Relaxed structures: Fm-3m NdSe(100) on F-43m GaSb(100)

2 cells of NdSe(100) on 2 of GaSb(100), with [010] along [001]; the film is strained by +2.6% and +2.6% in the plane and −0.5% along its normal. The learned potential PET-MAD placed the film on the substrate, for up to three pairs of terminations. DFT then relaxed up to 6 Å on each side of the interface, with the rest of the substrate held and the rest of the film rigid, and the same atoms of each slab alone.

The interface (16 Ga, 8 Nd, 16 Sb and 8 Se atoms), relaxed in r2SCAN+rVV10:
48
Lattice="4.3202 4.3202 0 -4.3202 4.3202 0 0 0 48" pbc="T T F"
Ga -4.312 4.32 7.047
Sb -1.821 4.32 7.163
Sb 1.836 4.323 7.167
Ga -2.161 2.16 8.772
Ga 2.159 2.159 8.77
Sb 0 2.151 10.344
Sb -0.001 6.491 10.343
Ga 0 0 11.862
Ga 0 4.32 11.862
Sb -2.16 4.32 13.39
Sb 2.16 4.32 13.39
Ga -2.16 2.16 14.917
Ga 2.16 2.16 14.917
Sb 0 2.16 16.445
Sb 0 6.48 16.445
Ga 0 0 17.972
Ga 0 4.32 17.972
Sb -2.16 4.32 19.499
Sb 2.16 4.32 19.499
Ga -2.16 2.16 21.027
Ga 2.16 2.16 21.027
Sb 0 2.16 22.554
Sb 0 6.48 22.554
Ga 0 0 24.082
Ga 0 4.32 24.082
Sb 2.163 4.321 25.552
Sb -2.162 4.32 25.655
Ga 2.164 2.268 27.164
Ga 2.163 6.373 27.164
Sb 0.007 2.157 28.74
Sb 0.007 6.485 28.74
Ga -2.121 4.321 28.882
Nd -4.225 4.321 31.178
Nd -0.042 4.321 31.182
Se 2.185 2.225 31.734
Se 2.185 6.418 31.734
Se -4.272 4.322 34.456
Se 0.029 4.322 34.458
Nd -2.12 2.151 34.629
Nd -2.12 6.493 34.629
Se -2.115 2.163 37.513
Nd -4.273 4.323 37.545
Nd 0.047 4.323 37.545
Se -2.115 6.483 37.513
Nd -2.116 2.165 40.408
Nd -2.116 6.485 40.408
Se -4.275 4.324 40.693
Se 0.046 4.324 40.693

The strained slab of Fm-3m NdSe(100) alone (8 Nd and 8 Se atoms), relaxed in r2SCAN+rVV10:
16
Lattice="4.3202 4.3202 0 -4.3202 4.3202 0 0 0 22.4" pbc="T T F"
Se -2.003 2.177 6.651
Se -2.003 6.498 6.651
Nd -4.163 4.338 6.982
Nd 0.157 4.338 6.982
Nd -2.003 2.175 9.706
Nd -2.003 6.494 9.706
Se -4.164 4.335 9.803
Se 0.158 4.335 9.803
Se -2.003 2.171 12.693
Nd -4.162 4.332 12.725
Nd 0.159 4.332 12.725
Se -2.003 6.492 12.693
Nd -2.004 2.173 15.588
Nd -2.004 6.494 15.588
Se -4.163 4.333 15.873
Se 0.157 4.333 15.873

The interface (16 Ga, 8 Nd, 16 Sb and 8 Se atoms), relaxed in r2SCAN+rVV10:
48
Lattice="4.3202 4.3202 0 -4.3202 4.3202 0 0 0 50.4" pbc="T T F"
Sb 2.071 4.321 6.909
Ga 2.164 2.728 8.894
Ga 2.168 5.904 8.897
Sb 0.003 2.159 10.318
Sb 0.004 6.491 10.314
Ga -4.298 4.324 11.869
Ga -0.023 4.326 11.858
Sb -2.16 4.32 13.398
Sb 2.16 4.32 13.398
Ga -2.16 2.16 14.925
Ga 2.16 2.16 14.925
Sb 0 2.16 16.453
Sb 0 6.48 16.453
Ga 0 0 17.98
Ga 0 4.32 17.98
Sb -2.16 4.32 19.508
Sb 2.16 4.32 19.508
Ga -2.16 2.16 21.035
Ga 2.16 2.16 21.035
Sb 0 2.16 22.562
Sb 0 6.48 22.562
Ga 0 0 24.09
Ga 0 4.32 24.09
Sb -2.16 4.32 25.617
Sb 2.16 4.32 25.617
Ga 2.103 2.152 27.131
Ga 2.12 6.489 27.191
Sb -0.009 2.373 28.738
Sb -0.099 6.305 28.698
Ga -3.978 4.324 29.723
Ga 0.343 4.378 30.691
Sb -2.268 3.872 31.563
Nd 1.448 5.663 33.515
Nd -2.836 5.534 34.124
Se -0.775 7.734 34.209
Se -0.566 3.354 34.349
Se 1.458 5.54 37.023
Se -2.838 5.486 37.119
Nd -0.67 3.343 37.234
Nd -0.717 7.687 37.201
Se -0.679 3.337 40.106
Nd -2.837 5.498 40.137
Nd 1.483 5.498 40.137
Se -0.679 7.658 40.106
Nd -0.68 3.34 43
Nd -0.68 7.66 43
Se -2.838 5.499 43.285
Se 1.482 5.499 43.285
